Relaxed structures from a DFT study of these cases:
- pseudomorphic Cu on Al(110)
- Cu (Fm-3m)

They can include metastable forms and reference structures, such as a clean host or a free molecule. Learned potentials proposed many of the starting structures, and made any amorphous part.

Whole layers (Al11Cu), relaxed in r2SCAN+rVV10 with the first 3 atoms held:
12
Lattice="2.821 0 0 0 3.9895 0 0 0 36.1" pbc="T T F"
Al 0 0 2
Al 1.411 1.995 3.411
Al 0 0 4.821
Al 1.411 1.995 6.215
Al 0 0 7.647
Al 1.411 1.995 9.072
Al 0 0 10.503
Al 1.411 1.995 11.889
Al 0 0 13.342
Al 1.411 1.995 14.67
Al 0 0 16.388
Cu 1.411 1.995 17.075

Whole layers (Al11Cu), relaxed in PBEsol with the first 3 atoms held:
12
Lattice="2.8386 0 0 0 4.0143 0 0 0 36.3245" pbc="T T F"
Al 0 0 2.012
Al 1.419 2.007 3.432
Al 0 0 4.851
Al 1.419 2.007 6.254
Al 0 0 7.69
Al 1.419 2.007 9.122
Al 0 0 10.562
Al 1.419 2.007 11.947
Al 0 0 13.418
Al 1.419 2.007 14.741
Al 0 0 16.518
Cu 1.419 2.007 17.142

Whole layers (Al11Cu), relaxed in rev-vdW-DF2 with the first 3 atoms held:
12
Lattice="2.8594 0 0 0 4.0438 0 0 0 36.5913" pbc="T T F"
Al 0 0 2.027
Al 1.43 2.022 3.457
Al 0 0 4.887
Al 1.43 2.022 6.296
Al 0 0 7.743
Al 1.43 2.022 9.184
Al 0 0 10.637
Al 1.43 2.022 12.023
Al 0 0 13.515
Al 1.43 2.022 14.834
Al 0 0 16.666
Cu 1.43 2.022 17.261

Whole layers (Al11Cu), relaxed in RPBE with the first 3 atoms held:
12
Lattice="2.8748 0 0 0 4.0656 0 0 0 36.7888" pbc="T T F"
Al 0 0 2.038
Al 1.437 2.033 3.476
Al 0 0 4.913
Al 1.437 2.033 6.332
Al 0 0 7.786
Al 1.437 2.033 9.236
Al 0 0 10.693
Al 1.437 2.033 12.097
Al 0 0 13.583
Al 1.437 2.033 14.923
Al 0 0 16.674
Cu 1.437 2.033 17.39

Whole layers (Al11Cu2), relaxed in PBEsol with the first 3 atoms held:
13
Lattice="2.8386 0 0 0 4.0143 0 0 0 36.3245" pbc="T T F"
Al 0 0 2.012
Al 1.419 2.007 3.432
Al 0 0 4.851
Al 1.419 2.007 6.251
Al 0 0 7.687
Al 1.419 2.007 9.107
Al 0 0 10.534
Al 1.419 2.007 11.926
Al 0 0 13.39
Al 1.419 2.007 14.725
Al 0 0 16.353
Cu 1.419 2.007 17.159
Cu 1.419 0 18.43

Whole layers (Al11Cu2), relaxed in rev-vdW-DF2 with the first 3 atoms held:
13
Lattice="2.8594 0 0 0 4.0438 0 0 0 36.5913" pbc="T T F"
Al 0 0 2.027
Al 1.43 2.022 3.457
Al 0 0 4.887
Al 1.43 2.022 6.292
Al 0 0 7.737
Al 1.43 2.022 9.165
Al 0 0 10.603
Al 1.43 2.022 11.995
Al 0 0 13.477
Al 1.43 2.022 14.807
Al 0 0 16.469
Cu 1.43 2.022 17.258
Cu 1.43 0 18.579

Whole layers (Al11Cu2), relaxed in RPBE with the first 3 atoms held:
13
Lattice="2.8748 0 0 0 4.0656 0 0 0 36.7888" pbc="T T F"
Al 0 0 2.038
Al 1.437 2.033 3.476
Al 0 0 4.913
Al 1.437 2.033 6.329
Al 0 0 7.782
Al 1.437 2.033 9.22
Al 0 0 10.665
Al 1.437 2.033 12.071
Al 0 0 13.556
Al 1.437 2.033 14.903
Al 0 0.001 16.561
Cu 1.437 2.033 17.386
Cu 1.437 0.001 18.737

Whole layers (Al11Cu2), relaxed in r2SCAN+rVV10 with the first 3 atoms held:
13
Lattice="2.821 0 0 0 3.9895 0 0 0 36.1" pbc="T T F"
Al 0 0 2
Al 1.411 1.995 3.411
Al 0 0 4.821
Al 1.411 1.995 6.216
Al 0 0 7.646
Al 1.411 1.995 9.065
Al 0 0 10.477
Al 1.411 1.995 11.888
Al 0 0 13.304
Al 1.411 1.995 14.72
Al 0 0 16.1
Cu 1.411 1.995 17.341
Cu 0 0 18.4

Whole layers (Al11Cu2), relaxed in r2SCAN+rVV10 with the first 3 atoms held:
13
Lattice="2.821 0 0 0 3.9895 0 0 0 36.1" pbc="T T F"
Al 0 0 2
Al 1.411 1.995 3.411
Al 0 0 4.821
Al 1.411 1.995 6.214
Al 0 0 7.646
Al 1.411 1.995 9.061
Al 0 0 10.482
Al 1.411 1.995 11.873
Al 0 0 13.323
Al 1.411 1.995 14.664
Al 0 0 16.267
Cu 1.411 1.995 17.1
Cu 1.411 0 18.376

Whole layers (Al11Cu2), relaxed in r2SCAN+rVV10 with the first 3 atoms held:
13
Lattice="2.821 0 0 0 3.9895 0 0 0 36.1" pbc="T T F"
Al 0 0 2
Al 1.411 1.995 3.411
Al 0 0 4.821
Al 1.411 1.995 6.216
Al 0 0 7.64
Al 1.411 1.995 9.068
Al 0 0 10.466
Al 1.411 1.995 11.902
Al 0 0 13.27
Al 1.411 1.995 14.766
Al 0 0 16.016
Cu 0 1.995 17.497
Cu 1.411 0 18.018

Whole layers (Al11Cu2), relaxed in r2SCAN+rVV10 with the first 3 atoms held:
13
Lattice="2.821 0 0 0 3.9895 0 0 0 36.1" pbc="T T F"
Al 0 0 2
Al 1.411 1.995 3.411
Al 0 0 4.821
Al 1.411 1.995 6.218
Al 0 0 7.644
Al 1.411 1.995 9.069
Al 0 0 10.465
Al 1.411 1.995 11.903
Al 0 0 13.272
Al 1.411 1.995 14.795
Al 0 0 16.008
Cu 0 1.995 17.268
Cu 0 0 18.502

Whole layers (Al11Cu2), relaxed in PBEsol with the first 3 atoms held:
13
Lattice="2.8386 0 0 0 4.0143 0 0 0 36.3245" pbc="T T F"
Al 0 0 2.012
Al 1.419 2.007 3.432
Al 0 0 4.851
Al 1.419 2.007 6.254
Al 0 0 7.682
Al 1.419 2.007 9.116
Al 0 0 10.517
Al 1.419 2.007 11.962
Al 0 0 13.332
Al 1.419 2.007 14.847
Al 0 0 16.09
Cu 0 2.007 17.581
Cu 1.419 0 18.078

Whole layers (Al11Cu2), relaxed in rev-vdW-DF2 with the first 3 atoms held:
13
Lattice="2.8594 0 0 0 4.0438 0 0 0 36.5913" pbc="T T F"
Al 0 0 2.027
Al 1.43 2.022 3.457
Al 0 0 4.887
Al 1.43 2.022 6.298
Al 0 0 7.734
Al 1.43 2.022 9.18
Al 0 0 10.587
Al 1.43 2.022 12.042
Al 0 0 13.417
Al 1.43 2.022 14.942
Al 0 0 16.206
Cu 0 2.022 17.748
Cu 1.43 0 18.229

Whole layers (Al11Cu2), relaxed in RPBE with the first 3 atoms held:
13
Lattice="2.8748 0 0 0 4.0656 0 0 0 36.7888" pbc="T T F"
Al 0 0 2.038
Al 1.437 2.033 3.476
Al 0 0 4.913
Al 1.437 2.033 6.332
Al 0 0 7.778
Al 1.437 2.033 9.229
Al 0 0 10.648
Al 1.437 2.033 12.108
Al 0 0 13.497
Al 1.437 2.033 15.022
Al 0 0 16.303
Cu 0 2.033 17.854
Cu 1.437 0 18.374

Whole layers (Al11Cu3), relaxed in PBEsol with the first 3 atoms held:
14
Lattice="2.8386 0 0 0 4.0143 0 0 0 36.3245" pbc="T T F"
Al 0 0 2.012
Al 1.419 2.007 3.432
Al 0 0 4.851
Al 1.419 2.007 6.252
Al 2.838 0 7.684
Al 1.419 2.007 9.108
Al 2.838 0 10.542
Al 1.418 2.007 11.932
Al 2.836 0 13.397
Al 1.417 2.007 14.719
Al 2.833 0 16.411
Cu 1.414 2.007 17.128
Cu 1.414 0 18.634
Cu 2.833 2.007 19.095

Whole layers (Al11Cu3), relaxed in rev-vdW-DF2 with the first 3 atoms held:
14
Lattice="2.8594 0 0 0 4.0438 0 0 0 36.5913" pbc="T T F"
Al 0 0 2.027
Al 1.43 2.022 3.457
Al 0 0 4.887
Al 1.43 2.022 6.294
Al 0 0 7.736
Al 1.43 2.022 9.169
Al 0 0 10.615
Al 1.43 2.022 12.008
Al 0 0 13.49
Al 1.43 2.022 14.809
Al 0 0 16.509
Cu 1.43 2.022 17.239
Cu 1.43 0 18.767
Cu 0 2.022 19.257

Whole layers (Al11Cu3), relaxed in RPBE with the first 3 atoms held:
14
Lattice="2.8748 0 0 0 4.0656 0 0 0 36.7888" pbc="T T F"
Al 0 0 2.038
Al 1.437 2.033 3.476
Al 0 0 4.913
Al 1.437 2.033 6.331
Al 0 0 7.781
Al 1.437 2.033 9.224
Al 0 0 10.676
Al 1.437 2.033 12.085
Al 0 0 13.568
Al 1.437 2.033 14.908
Al 0 0 16.586
Cu 1.437 2.033 17.377
Cu 1.437 0.001 18.917
Cu 0 2.033 19.453

Whole layers (Al11Cu3), relaxed in r2SCAN+rVV10 with the first 3 atoms held:
14
Lattice="2.821 0 0 0 3.9895 0 0 0 36.1" pbc="T T F"
Al 0 0 2
Al 1.411 1.995 3.411
Al 0 0 4.821
Al 1.411 1.995 6.216
Al 0 0.001 7.644
Al 1.411 1.996 9.064
Al 0 0.002 10.492
Al 1.411 1.997 11.882
Al 0 0.003 13.333
Al 1.411 1.998 14.664
Al 0 0.004 16.308
Cu 1.411 1.999 17.078
Cu 1.41 0.005 18.563
Cu 0 2 19.064

Whole layers (Al11Cu3), relaxed in r2SCAN+rVV10 with the first 3 atoms held:
14
Lattice="2.821 0 0 0 3.9895 0 0 0 36.1" pbc="T T F"
Al 0 0 2
Al 1.411 1.995 3.411
Al 0 0 4.821
Al 1.411 1.995 6.221
Al 0 0 7.651
Al 1.411 1.995 9.076
Al 0 0 10.498
Al 1.411 1.995 11.912
Al 0 0 13.325
Al 1.411 1.995 14.741
Al 0 0 16.112
Cu 1.411 1.995 17.403
Cu 0 0 18.438
Cu 0 1.995 19.581

Whole layers (Al11Cu3), relaxed in r2SCAN+rVV10 with the first 3 atoms held:
14
Lattice="2.821 0 0 0 3.9895 0 0 0 36.1" pbc="T T F"
Al 0 0 2
Al 1.411 1.995 3.411
Al 0 0 4.821
Al 1.411 1.995 6.216
Al 0 0 7.643
Al 1.411 1.995 9.063
Al 0 0 10.491
Al 1.411 1.995 11.881
Al 0 0.001 13.331
Al 1.411 1.995 14.661
Al 0 0.001 16.306
Cu 1.411 1.995 17.075
Cu 1.411 0.001 18.56
Cu 0 1.995 19.059

Whole layers (Al11Cu3), relaxed in r2SCAN+rVV10 with the first 3 atoms held:
14
Lattice="2.821 0 0 0 3.9895 0 0 0 36.1" pbc="T T F"
Al 0 0 2
Al 1.411 1.995 3.411
Al 0 0 4.821
Al 1.411 1.995 6.219
Al 0 0 7.651
Al 1.411 1.995 9.071
Al 0 0 10.502
Al 1.411 1.995 11.898
Al 0 0 13.349
Al 1.411 1.995 14.685
Al 0 0 16.281
Cu 1.411 1.995 17.126
Cu 1.411 0 18.448
Cu 1.411 1.995 19.645

Whole layers (Al11Cu3), relaxed in r2SCAN+rVV10 with the first 3 atoms held:
14
Lattice="2.821 0 0 0 3.9895 0 0 0 36.1" pbc="T T F"
Al 0 0 2
Al 1.411 1.995 3.411
Al 0 0 4.821
Al 1.411 1.995 6.223
Al 0 0 7.642
Al 1.411 1.995 9.076
Al 0 0 10.477
Al 1.411 1.995 11.928
Al 0 0 13.287
Al 1.411 1.995 14.8
Al 0 0 16.025
Cu 0 1.995 17.468
Cu 1.411 0 18.102
Cu 1.411 1.995 19.463

Whole layers (Al11Cu3), relaxed in r2SCAN+rVV10 with the first 3 atoms held:
14
Lattice="2.821 0 0 0 3.9895 0 0 0 36.1" pbc="T T F"
Al 0 0 2
Al 1.411 1.995 3.411
Al 0 0 4.821
Al 1.411 1.995 6.224
Al 0 0 7.644
Al 1.411 1.995 9.078
Al 0 0 10.478
Al 1.411 1.995 11.933
Al 0 0 13.292
Al 1.411 1.995 14.812
Al 0 0 16.029
Cu 0 1.994 17.233
Cu 1.411 3.989 18.335
Cu 0 1.994 19.492

Whole layers (Al11Cu3), relaxed in r2SCAN+rVV10 with the first 3 atoms held:
14
Lattice="2.821 0 0 0 3.9895 0 0 0 36.1" pbc="T T F"
Al 0 0 2
Al 1.411 1.995 3.411
Al 0 0 4.821
Al 1.411 1.995 6.221
Al 0 0 7.641
Al 1.411 1.995 9.072
Al 0 0 10.473
Al 1.411 1.995 11.921
Al 0 0 13.281
Al 1.411 1.995 14.81
Al 0 0 16.015
Cu 0 1.995 17.251
Cu 0 0 18.689
Cu 1.411 1.995 19.215

Whole layers (Al11Cu3), relaxed in r2SCAN+rVV10 with the first 3 atoms held:
14
Lattice="2.821 0 0 0 3.9895 0 0 0 36.1" pbc="T T F"
Al 0 0 2
Al 1.411 1.995 3.411
Al 0 0 4.821
Al 1.411 1.995 6.222
Al 0 0 7.647
Al 1.411 1.995 9.079
Al 0 0 10.485
Al 1.411 1.995 11.931
Al 0 0 13.3
Al 1.411 1.995 14.822
Al 0 0 16.042
Cu 0 1.995 17.305
Cu 0 0 18.584
Cu 0 1.995 19.781

Whole layers (Al11Cu), relaxed in r2SCAN+rVV10 with the first 3 atoms held:
12
Lattice="2.821 0 0 0 3.9895 0 0 0 36.1" pbc="T T F"
Al 0 0 2
Al 1.411 1.995 3.411
Al 0 0 4.821
Al 1.411 1.995 6.216
Al 0 0 7.641
Al 1.411 1.995 9.072
Al 0 0 10.488
Al 1.411 1.995 11.888
Al 0 0 13.293
Al 1.411 1.995 14.679
Cu 0 0 15.968
Al 1.411 1.995 17.292

Whole layers (Al11Cu), relaxed in PBEsol with the first 3 atoms held:
12
Lattice="2.8386 0 0 0 4.0143 0 0 0 36.3245" pbc="T T F"
Al 0 0 2.012
Al 1.419 2.007 3.432
Al 0 0 4.851
Al 1.419 2.007 6.254
Al 0 0 7.681
Al 1.419 2.007 9.121
Al 0 0 10.542
Al 1.419 2.007 11.949
Al 0 0 13.36
Al 1.419 2.007 14.745
Cu 0 0 16.029
Al 1.419 2.007 17.353

Whole layers (Al11Cu), relaxed in rev-vdW-DF2 with the first 3 atoms held:
12
Lattice="2.8594 0 0 0 4.0438 0 0 0 36.5913" pbc="T T F"
Al 0 0 2.027
Al 1.43 2.022 3.457
Al 0 0 4.887
Al 1.43 2.022 6.296
Al 0 0 7.73
Al 1.43 2.022 9.182
Al 0 0 10.611
Al 1.43 2.022 12.025
Al 0 0 13.442
Al 1.43 2.022 14.837
Cu 0 0 16.128
Al 1.43 2.022 17.477

Whole layers (Al11Cu), relaxed in RPBE with the first 3 atoms held:
12
Lattice="2.8748 0 0 0 4.0656 0 0 0 36.7888" pbc="T T F"
Al 0 0 2.038
Al 1.437 2.033 3.476
Al 0 0 4.913
Al 1.437 2.033 6.332
Al 0 0 7.776
Al 1.437 2.033 9.235
Al 0 0 10.674
Al 1.437 2.033 12.096
Al 0 0 13.525
Al 1.437 2.033 14.931
Cu 0 0 16.272
Al 1.437 2.033 17.595
